Relaxed surfaces of MoB (Cmcm)

Miller indices refer to the conventional cell with roughly a = 3.1 Å, b = 8.5 Å, c = 3.1 Å. A slab's termination, or an adsorbate's site, needn't be the most stable one. Unless it was free, the lattice is the bulk crystal's, which may come from another functional.

A (021) slab (12 B and 12 Mo atoms), relaxed in r2SCAN:
24
Lattice="3.1469 0 0 1.5734 5.2477 0 0 0 28.898" pbc="T T F"
B 3.146 2.622 7.47
Mo 1.573 1.133 8.157
Mo 1.574 3.958 8.316
B 3.148 2.525 9.202
B 3.146 0.773 9.775
Mo 3.148 4.535 10.578
Mo 1.572 2.174 10.822
B 3.147 0.679 11.622
B 1.573 4.2 12.272
Mo 3.148 2.708 13.111
Mo 1.573 0.352 13.296
B 1.574 4.118 14.125
B 1.573 2.385 14.773
Mo 3.148 0.904 15.603
Mo 3.146 3.795 15.787
B 1.574 2.303 16.626
B 1.573 0.577 17.276
Mo 1.574 4.329 18.076
Mo 3.146 1.968 18.321
B 1.574 0.482 19.123
B 3.146 3.978 19.696
Mo 1.573 2.545 20.582
Mo 3.147 0.122 20.741
B 3.148 3.881 21.428

A (121) slab (22 B and 22 Mo atoms), relaxed in r2SCAN:
44
Lattice="4.4052 0 0 -0.0907 9.5675 0 0 0 24.8643" pbc="T T F"
B 2.781 3.565 7.387
Mo 3.885 1.536 7.609
B 1.735 2.176 7.686
Mo 0.556 4.099 7.82
B 1.692 7.801 8.297
B 0.607 6.435 8.388
Mo 2.794 5.721 8.484
Mo 3.881 8.363 8.716
Mo 1.754 0.391 9.328
B 0.653 2.451 9.272
Mo 2.818 3.085 9.647
B 3.964 1.034 9.738
B 3.912 6.747 10.231
Mo 0.639 4.695 10.367
Mo 1.684 7.365 10.59
B 2.827 5.329 10.702
B 2.864 1.409 11.175
Mo 3.902 8.941 11.383
Mo 0.672 2.062 11.527
B 1.788 0.016 11.668
B 1.756 5.713 12.19
Mo 2.879 3.672 12.36
Mo 3.956 6.339 12.504
B 0.673 4.298 12.675
B 0.732 0.428 13.196
Mo 1.757 7.95 13.337
Mo 2.933 1.071 13.481
B 3.97 8.602 13.69
B 4.007 4.683 14.163
Mo 0.746 2.646 14.274
Mo 1.79 5.316 14.498
B 2.923 3.264 14.634
B 2.871 8.978 15.126
Mo 4.017 6.927 15.217
Mo 0.766 0.052 15.537
B 1.776 7.56 15.592
Mo 2.954 1.649 16.148
Mo 4.041 4.29 16.38
B 1.822 3.576 16.476
B 0.737 2.21 16.568
Mo 1.874 5.912 17.044
B 0.694 7.836 17.178
Mo 2.95 8.476 17.256
B 4.054 6.447 17.477

A (190) slab (24 B and 24 Mo atoms), relaxed in r2SCAN:
48
Lattice="3.0827 0 0 0 14.7839 0 0 0 26.2618" pbc="T T F"
B 2.312 13.356 7.568
Mo 0.771 11.848 7.665
Mo 0.771 0 8.465
B 2.312 1.593 8.505
Mo 2.312 9.744 8.823
B 0.771 8.005 9.006
Mo 0.771 2.987 9.339
B 2.312 4.595 9.381
B 2.312 7.579 9.567
Mo 2.312 12.726 9.738
B 0.771 10.992 9.932
Mo 0.771 5.992 10.165
Mo 2.312 0.928 10.655
B 2.312 10.662 10.903
B 0.771 14.028 10.865
Mo 0.771 8.958 11.129
Mo 2.312 3.929 11.567
B 0.771 2.252 11.765
B 2.312 13.719 11.857
Mo 0.771 11.995 12.039
Mo 2.312 6.95 12.336
B 0.771 5.246 12.62
B 2.312 1.942 12.758
Mo 0.771 0.253 12.995
Mo 2.312 9.939 13.267
B 0.771 8.249 13.504
B 2.312 4.946 13.642
Mo 0.771 3.242 13.926
Mo 2.312 12.98 14.222
B 0.771 11.256 14.404
B 2.312 7.939 14.497
Mo 0.771 6.262 14.694
Mo 2.312 1.234 15.133
B 2.312 10.947 15.397
B 0.771 14.313 15.359
Mo 0.771 9.264 15.607
Mo 2.312 4.199 16.096
B 2.312 13.984 16.33
Mo 0.771 12.249 16.524
B 0.771 2.612 16.695
B 0.771 5.596 16.881
Mo 2.312 7.205 16.923
B 2.312 2.187 17.255
Mo 0.771 0.447 17.438
B 0.771 8.599 17.757
Mo 2.312 10.191 17.797
Mo 2.312 13.127 18.597
B 0.771 11.62 18.694

A (041) slab (14 B and 14 Mo atoms), relaxed in r2SCAN:
28
Lattice="3.1469 0 0 1.5734 7.4865 0 0 0 25.6746" pbc="T T F"
Mo 3.148 0.038 7.423
B 3.147 5.934 7.65
B 3.147 4.07 7.708
Mo 1.574 2.356 7.954
Mo 1.574 5.022 9.017
B 3.147 1.486 9.359
B 3.147 3.35 9.353
Mo 3.147 7.296 9.611
Mo 1.573 2.464 10.783
B 3.147 0.795 11.075
B 1.574 6.437 11.11
Mo 3.148 4.754 11.396
Mo 3.147 7.417 12.535
B 1.574 5.745 12.815
B 1.573 3.891 12.86
Mo 3.147 2.219 13.139
Mo 3.146 4.882 14.278
B 1.573 1.355 14.6
B 1.573 3.199 14.565
Mo 1.573 7.172 14.891
Mo 3.147 2.34 16.063
B 1.573 0.663 16.315
B 3.147 6.286 16.321
Mo 1.573 4.614 16.658
Mo 1.573 7.28 17.721
B 3.146 3.702 18.025
B 3.147 5.566 17.967
Mo 1.572 2.111 18.252

A (061) slab (16 B and 16 Mo atoms), relaxed in r2SCAN:
32
Lattice="3.1469 0 0 1.5734 10.1766 0 0 0 24.5911" pbc="T T F"
Mo 1.573 1.553 7.422
B 3.147 0.047 7.535
Mo 3.148 3.732 8.354
B 1.573 5.458 8.397
Mo 3.147 8.941 8.571
B 1.573 7.273 8.689
Mo 3.147 0.972 9.584
B 1.574 2.649 9.595
Mo 3.147 6.185 9.836
B 1.574 4.47 9.899
Mo 1.573 8.303 10.85
B 3.147 9.997 10.859
B 1.574 1.661 11.157
Mo 3.146 3.351 11.176
Mo 1.573 5.508 12.155
B 3.147 7.206 12.155
Mo 3.148 0.551 12.436
B 3.147 9.03 12.436
Mo 1.574 2.708 13.416
B 3.147 4.398 13.434
B 3.147 6.239 13.732
Mo 1.574 7.933 13.742
B 3.146 1.589 14.693
Mo 3.147 10.051 14.755
B 3.147 3.41 14.996
Mo 1.573 5.087 15.007
B 1.574 8.963 15.902
Mo 3.147 7.295 16.02
B 3.147 0.601 16.194
Mo 1.572 2.327 16.237
B 1.574 6.013 17.056
Mo 3.147 4.507 17.169

A (081) slab (22 B and 22 Mo atoms), relaxed in r2SCAN:
44
Lattice="3.1469 0 0 1.5734 13.0417 0 0 0 25.163" pbc="T T F"
Mo 1.573 0.988 7.58
B 1.573 12.52 7.551
Mo 3.147 6.093 7.837
B 1.573 7.729 7.942
B 1.573 9.506 8.445
Mo 3.147 11.16 8.464
Mo 3.147 3.061 8.666
B 1.573 4.745 8.765
B 1.573 6.563 9.347
Mo 3.147 8.313 9.461
Mo 3.147 0.204 9.686
B 1.573 1.887 9.834
B 1.573 3.667 10.249
Mo 3.147 5.333 10.499
Mo 1.573 10.305 10.669
B 3.147 11.995 10.835
B 1.573 0.764 11.325
Mo 3.147 2.443 11.477
Mo 1.573 7.394 11.678
B 3.147 9.085 11.853
B 3.147 10.881 12.312
Mo 1.573 12.569 12.491
Mo 1.573 4.472 12.672
B 3.147 6.161 12.851
B 3.147 7.956 13.31
Mo 1.573 9.647 13.485
Mo 1.573 1.557 13.686
B 3.147 3.235 13.838
B 3.147 5.047 14.328
Mo 1.573 6.736 14.494
Mo 3.147 11.708 14.664
B 3.147 0.333 14.914
B 3.147 2.113 15.329
Mo 1.573 3.796 15.477
Mo 3.147 8.728 15.702
B 1.573 10.478 15.816
B 1.573 12.296 16.398
Mo 1.573 0.939 16.497
Mo 3.147 5.881 16.699
B 1.573 7.535 16.718
B 1.573 9.312 17.221
Mo 3.147 10.949 17.326
Mo 3.147 3.012 17.583
B 1.573 4.521 17.612
